Relaxed structures from a DFT study of a regular Si-N bond near the interface of nitrided SiO2 on 4H-SiC(11-20)

They can include metastable forms and reference structures, such as a clean host or a free molecule. Learned potentials proposed many of the starting structures, and made any amorphous part.

A reaction's end (C68FH5N12O60Si107), relaxed in HSE06:
253
Lattice="10.6618 0 0 0 10.0772 0 0.2082 1.0451 27.3764" pbc="T T T"
Si 2.628 0.164 0.615
C 2.718 2.125 0.577
Si 8.009 0.401 0.739
Si 0.945 2.877 0.653
Si 9.947 5.383 0.7
Si 6.194 7.812 0.73
C 6.298 9.686 0.717
Si 6.258 2.847 0.802
Si 4.586 5.277 0.795
Si 0.934 7.837 0.787
N 7.842 2.147 0.929
N 0.869 4.637 0.868
N 6.206 4.598 0.915
N 4.625 7.028 0.924
N 10.011 7.13 0.918
N 1.002 9.599 0.868
C 0.034 2.122 2.143
C 8.929 4.662 2.136
C 3.614 9.652 2.138
Si 0.07 0.232 2.183
Si 5.37 0.258 2.212
Si 3.575 2.738 2.212
Si 8.905 2.771 2.189
C 3.576 4.634 2.231
Si 1.813 5.266 2.215
Si 7.159 5.278 2.211
C 1.874 7.147 2.23
C 7.204 7.165 2.164
Si 3.644 7.745 2.219
Si 8.978 7.793 2.193
C 8.958 9.695 2.164
C 5.338 2.139 2.258
Si 2.713 0.211 3.716
Si 8.063 0.242 3.739
C 2.685 2.11 3.733
Si 0.911 2.745 3.728
Si 9.816 5.277 3.732
Si 6.295 7.791 3.739
C 0.933 9.68 3.747
C 6.282 9.684 3.735
C 8.056 2.144 3.758
Si 6.265 2.76 3.771
C 0.928 4.638 3.754
C 6.279 4.654 3.766
Si 4.489 5.267 3.768
C 4.515 7.168 3.773
C 9.828 7.177 3.757
Si 0.953 7.787 3.76
Si 0.053 0.233 5.285
Si 5.388 0.232 5.275
C 0.041 2.126 5.277
C 5.373 2.127 5.291
Si 3.592 2.743 5.277
Si 8.932 2.754 5.293
C 3.598 4.633 5.292
C 8.933 4.644 5.275
Si 1.821 5.266 5.286
Si 7.159 5.276 5.294
C 1.838 7.163 5.289
C 7.172 7.17 5.278
Si 3.615 7.789 5.293
Si 8.945 7.793 5.288
C 3.608 9.678 5.266
C 8.939 9.682 5.279
C 2.708 2.125 6.818
C 8.039 2.129 6.826
Si 0.933 2.749 6.814
Si 6.263 2.753 6.822
C 0.935 4.637 6.819
C 6.268 4.642 6.825
Si 4.491 5.269 6.823
Si 9.825 5.273 6.815
C 4.5 7.165 6.826
C 9.833 7.166 6.818
Si 0.946 7.789 6.818
Si 6.275 7.792 6.81
C 0.941 9.678 6.824
C 6.272 9.68 6.81
Si 2.716 10.309 6.812
Si 8.048 10.313 6.816
C 5.372 2.128 8.349
C 1.836 7.164 8.344
C 7.167 7.166 8.338
Si 8.942 7.789 8.348
Si 5.381 10.312 8.343
C 10.705 2.124 8.35
Si 8.93 2.749 8.362
Si 3.597 2.75 8.358
C 3.6 4.639 8.354
C 8.932 4.638 8.351
Si 1.824 5.269 8.35
Si 7.159 5.274 8.354
Si 3.61 7.79 8.357
C 3.604 9.68 8.352
C 8.939 9.678 8.352
Si 10.714 10.309 8.365
C 2.704 2.125 9.902
C 8.035 2.126 9.899
Si 0.925 2.744 9.89
Si 6.259 2.754 9.88
C 0.931 4.633 9.88
C 6.267 4.643 9.887
Si 4.493 5.272 9.884
Si 9.818 5.265 9.888
C 4.507 7.169 9.891
C 9.836 7.161 9.874
Si 0.951 7.786 9.876
Si 6.282 7.792 9.871
C 0.942 9.675 9.912
C 6.274 9.68 9.87
Si 2.717 10.307 9.897
Si 8.05 10.31 9.889
C 5.374 2.139 11.408
C 10.695 2.116 11.422
Si 8.913 2.736 11.448
Si 3.585 2.755 11.442
C 3.612 4.647 11.416
C 8.916 4.63 11.431
Si 1.826 5.258 11.405
Si 7.145 5.276 11.424
C 1.846 7.165 11.392
C 7.175 7.172 11.394
Si 3.626 7.789 11.431
Si 8.961 7.789 11.405
C 3.608 9.686 11.439
C 8.936 9.681 11.427
Si 5.394 10.315 11.399
Si 10.713 10.297 11.464
C 0.92 4.611 12.938
Si 9.835 5.273 12.94
C 9.886 7.159 12.929
Si 0.992 7.776 12.947
Si 6.315 7.789 12.947
C 6.292 9.684 12.935
C 2.658 2.134 13.021
C 8.012 2.117 13.022
Si 0.881 2.709 12.986
Si 6.244 2.761 12.96
C 6.259 4.651 13.001
Si 4.475 5.278 12.974
C 4.552 7.162 12.993
Si 2.701 10.327 12.983
Si 8.071 10.29 12.994
C 0.948 9.666 13.065
N 5.215 2.13 14.232
N 2.017 7.079 14.194
N 7.318 7.133 14.237
N 10.566 1.996 14.295
N 3.485 4.612 14.283
N 9.012 9.57 14.328
Si 5.344 10.447 14.35
Si 3.637 2.864 14.447
Si 1.873 5.349 14.364
Si 7.236 5.38 14.446
Si 3.579 7.811 14.447
Si 8.928 7.807 14.398
Si 8.988 2.759 14.513
C 8.988 4.66 14.532
C 3.646 9.676 14.457
Si 10.599 10.325 14.556
H 3.134 10.03 15.36
O 6.34 10.118 15.57
O 0.904 5.092 15.662
O 9.605 7.092 15.703
H 8.414 2.26 15.78
O 6.441 4.975 15.798
Si 9.988 5.502 15.895
O 4.16 7.33 15.892
O 3.149 2.522 15.981
O 0.453 9.934 16.081
O 4.129 4.69 17.114
F 1.14 7.342 17.079
Si 5.708 5.069 17.213
Si 6.392 10.035 17.151
Si 3.325 3.318 17.397
O 9.582 5.089 17.407
Si 4.621 7.63 17.403
H 1.92 7.048 17.506
O 5.125 9.142 17.607
O 7.757 9.35 17.602
Si 0.539 9.997 17.717
O 6.408 1.433 17.753
O 5.782 6.577 17.78
O 0.355 1.473 18.106
O 1.897 3.573 18.077
O 6.387 4.02 18.227
O 3.351 7.405 18.403
O 1.971 9.584 18.372
O 4.219 2.512 18.49
O 10.077 9.183 18.569
Si 5.825 2.583 18.695
Si 0.922 2.67 19.005
Si 9.889 5.042 18.989
Si 8.53 9.313 19.013
O 10.301 3.547 19.433
O 0.472 6.008 19.382
Si 2.746 8.578 19.372
O 7.909 8.058 19.813
O 8.628 5.53 19.887
O 8.259 10.619 19.94
O 4.014 9.264 20.079
O 6.304 2.352 20.202
O 1.774 2.179 20.284
O 1.798 7.925 20.507
Si 0.68 6.797 20.778
Si 8.447 6.887 20.769
Si 7.212 1.246 20.957
O 9.915 7.409 21.245
Si 4.583 9.8 21.49
O 6.155 10.2 21.482
Si 2.333 1.843 21.745
O 3.724 1.045 21.789
O 1.068 5.755 21.956
O 7.475 6.642 22.026
O 8.068 2.012 22.099
O 1.178 0.97 22.481
O 2.652 3.161 22.634
O 4.318 8.628 22.566
O 9.696 4.152 22.671
O 7.016 4.247 22.946
Si 8.338 3.307 23.041
Si 0.2 5.178 23.2
Si 6.851 5.824 23.29
O 5.314 6.332 23.549
Si 4.946 7.902 23.858
O 10.205 6.383 24.02
O 6.399 8.542 24.081
Si 1.023 10.845 24.077
Si 2.327 3.388 24.203
O 1.22 4.542 24.265
O 10.136 10.735 24.448
O 1.9 9.588 24.538
O 8.584 2.792 24.562
O 7.703 6.01 24.664
O 1.656 2.057 24.821
O 7.563 10.532 25.027
O 3.609 3.736 25.103
Si 9.103 6.676 25.139
O 4.003 8.231 25.143
O 8.892 8.273 25.077
Si 8.893 1.345 25.2
Si 7.436 8.945 25.22
Si 2.842 9.174 25.782
Si 4.043 3.987 26.636
O 9.525 6.129 26.601
O 6.907 8.409 26.64
O 3.383 10.489 26.628
O 9.158 1.336 26.787
O 5.592 3.468 26.849
H 0.414 3.615 26.793
O 1.883 8.37 26.806
O 4.113 5.612 26.863
H 5.966 11.075 27.203

A reaction's end (C68FH5N12O60Si107), relaxed in HSE06:
253
Lattice="10.6618 0 0 0 10.0772 0 0.2082 1.0451 27.3764" pbc="T T T"
Si 2.63 0.174 0.615
C 2.72 2.136 0.58
Si 8.01 0.409 0.74
Si 0.948 2.889 0.656
Si 9.952 5.393 0.689
Si 6.2 7.819 0.726
C 6.299 9.694 0.715
Si 6.26 2.858 0.801
Si 4.588 5.289 0.798
Si 0.935 7.849 0.788
N 7.844 2.156 0.929
N 0.874 4.649 0.872
N 6.208 4.608 0.916
N 4.629 7.04 0.924
N 10.012 7.14 0.916
N 1.003 9.61 0.87
C 0.036 2.134 2.146
C 8.932 4.674 2.13
C 3.616 9.663 2.139
Si 0.072 0.244 2.184
Si 5.372 0.268 2.211
Si 3.578 2.749 2.214
Si 8.907 2.783 2.188
C 3.578 4.646 2.235
Si 1.815 5.279 2.219
Si 7.162 5.289 2.21
C 1.875 7.159 2.233
C 7.206 7.176 2.165
Si 3.647 7.757 2.219
Si 8.98 7.803 2.193
C 8.96 9.706 2.166
C 5.341 2.15 2.259
Si 2.715 0.224 3.717
Si 8.066 0.255 3.74
C 2.687 2.123 3.735
Si 0.913 2.758 3.732
Si 9.819 5.29 3.732
Si 6.297 7.804 3.738
C 6.284 9.697 3.735
C 8.059 2.157 3.759
Si 6.267 2.773 3.77
C 0.931 4.651 3.761
C 6.281 4.667 3.767
Si 4.492 5.28 3.771
C 4.517 7.181 3.775
C 9.83 7.19 3.758
Si 0.955 7.8 3.763
C 0.935 9.693 3.75
Si 0.056 0.247 5.288
Si 5.389 0.246 5.273
C 0.044 2.141 5.283
C 5.375 2.141 5.291
Si 3.594 2.757 5.278
Si 8.934 2.769 5.294
C 3.599 4.647 5.296
C 8.936 4.659 5.278
Si 1.823 5.281 5.296
Si 7.162 5.291 5.293
C 1.839 7.178 5.295
C 7.174 7.184 5.278
Si 3.616 7.804 5.294
Si 8.947 7.808 5.29
C 3.61 9.693 5.267
C 8.941 9.696 5.28
C 2.71 2.14 6.821
C 8.042 2.146 6.828
Si 0.935 2.766 6.822
Si 6.265 2.769 6.82
C 0.938 4.654 6.835
C 6.27 4.657 6.824
Si 4.493 5.285 6.826
Si 9.828 5.289 6.82
C 4.501 7.18 6.829
C 9.834 7.182 6.823
Si 0.946 7.805 6.826
Si 6.277 7.807 6.809
C 0.942 9.694 6.829
C 6.273 9.695 6.809
Si 2.716 10.325 6.812
Si 8.05 10.328 6.816
C 5.374 2.144 8.347
C 7.168 7.183 8.336
Si 5.382 10.328 8.34
C 10.708 2.144 8.362
Si 3.598 2.766 8.359
Si 8.933 2.768 8.364
C 3.601 4.655 8.36
C 8.937 4.657 8.358
Si 1.825 5.288 8.374
Si 7.162 5.29 8.351
C 1.835 7.183 8.357
Si 3.609 7.807 8.359
Si 8.943 7.806 8.354
C 3.605 9.697 8.352
C 8.94 9.696 8.353
Si 10.715 10.327 8.37
C 2.703 2.142 9.902
C 8.04 2.146 9.902
Si 0.927 2.77 9.906
Si 6.263 2.771 9.875
C 0.939 4.657 9.918
C 6.27 4.659 9.883
Si 4.492 5.29 9.884
Si 9.827 5.284 9.899
C 4.503 7.186 9.894
C 9.836 7.179 9.884
Si 0.948 7.804 9.891
Si 6.282 7.809 9.866
C 0.94 9.696 9.918
C 6.274 9.696 9.866
Si 2.714 10.325 9.895
Si 8.052 10.328 9.888
C 5.368 2.151 11.397
C 10.708 2.153 11.447
Si 3.582 2.767 11.436
Si 8.924 2.76 11.449
C 3.594 4.657 11.417
C 8.942 4.653 11.444
Si 7.169 5.294 11.407
C 1.836 7.188 11.417
C 7.176 7.188 11.385
Si 3.611 7.81 11.43
Si 8.964 7.807 11.418
C 3.601 9.706 11.438
C 8.941 9.7 11.423
Si 5.388 10.329 11.391
Si 1.813 5.283 11.478
Si 10.715 10.331 11.471
Si 6.25 2.765 12.936
C 6.251 4.661 12.948
Si 4.507 5.303 12.893
Si 6.299 7.804 12.925
C 6.291 9.69 12.917
C 8.009 2.126 13.003
C 2.66 2.157 13.023
Si 0.882 2.762 13.034
Si 9.852 5.292 12.985
C 4.531 7.177 12.98
C 9.878 7.184 12.963
Si 0.985 7.811 12.972
Si 2.694 10.346 12.982
Si 8.066 10.304 12.977
C 0.97 4.664 13.072
C 0.937 9.701 13.064
N 5.257 2.106 14.223
N 7.28 7.145 14.214
N 10.544 2.018 14.315
N 3.637 4.576 14.288
N 1.985 7.179 14.258
N 8.989 9.593 14.322
Si 5.367 10.429 14.347
Si 3.679 2.784 14.433
Si 7.184 5.391 14.388
Si 8.882 7.834 14.411
C 3.652 9.71 14.447
Si 8.951 2.772 14.507
C 8.873 4.666 14.489
Si 3.59 7.849 14.463
Si 10.576 10.344 14.551
Si 1.796 5.49 14.712
H 4.103 4.902 15.14
H 3.151 10.052 15.362
O 6.347 10.076 15.57
O 0.53 5.053 15.669
H 8.372 2.269 15.77
O 6.452 4.947 15.764
O 9.466 7.127 15.767
O 4.377 7.423 15.827
Si 9.695 5.504 15.927
O 3.191 2.522 15.975
F 2.59 5.71 16.122
O 0.422 9.899 16.064
O 4.337 4.556 17.142
Si 6.453 10.004 17.15
Si 5.872 5.02 17.253
Si 3.415 3.271 17.42
O 9.262 5.097 17.436
Si 4.726 7.593 17.394
O 7.837 9.338 17.576
O 6.497 1.411 17.73
O 5.224 9.105 17.67
Si 0.561 9.958 17.695
O 5.907 6.543 17.763
O 0.476 1.431 18.101
O 1.989 3.556 18.086
O 1.98 9.383 18.218
O 6.544 3.964 18.259
O 3.485 7.313 18.384
O 4.3 2.438 18.498
O 10.117 9.158 18.581
Si 5.91 2.537 18.695
Si 0.972 2.672 18.983
Si 9.776 5.005 18.964
Si 8.561 9.259 19.011
O 10.308 3.524 19.323
O 0.346 6.026 19.254
Si 2.769 8.445 19.283
O 7.919 7.98 19.76
O 8.594 5.438 19.991
O 8.281 10.539 19.975
O 3.941 9.239 20.055
O 6.348 2.294 20.209
O 1.777 2.205 20.299
O 1.801 7.814 20.416
Si 0.636 6.742 20.681
Si 8.433 6.852 20.784
Si 7.215 1.167 20.975
O 9.908 7.394 21.216
O 6.131 10.125 21.445
Si 4.548 9.749 21.454
Si 2.35 1.835 21.745
O 3.726 1.012 21.776
O 0.999 5.662 21.839
O 8.037 1.942 22.138
O 7.465 6.656 22.053
O 1.181 0.982 22.483
O 4.299 8.585 22.546
O 2.702 3.142 22.637
O 9.684 4.076 22.656
O 7.01 4.232 22.929
Si 8.313 3.265 23.041
Si 0.177 5.135 23.137
Si 6.843 5.805 23.298
O 5.307 6.313 23.564
Si 4.933 7.888 23.851
O 10.176 6.34 23.959
O 6.383 8.534 24.083
Si 1.022 10.862 24.078
Si 2.337 3.396 24.19
O 1.231 4.553 24.202
O 10.135 10.744 24.449
O 1.898 9.604 24.542
O 8.55 2.783 24.575
O 7.695 5.979 24.674
O 1.649 2.078 24.821
O 8.887 8.247 25.042
O 7.566 10.511 25.031
O 3.603 3.755 25.108
Si 9.107 6.65 25.11
O 3.992 8.232 25.137
Si 8.885 1.339 25.204
Si 7.436 8.925 25.212
Si 2.841 9.183 25.781
Si 4.042 4 26.639
O 9.557 6.134 26.579
O 6.924 8.402 26.644
O 3.385 10.497 26.629
O 9.158 1.336 26.789
H 0.418 3.628 26.794
O 1.884 8.38 26.809
O 5.591 3.48 26.85
O 4.112 5.624 26.867
H 5.97 11.084 27.2
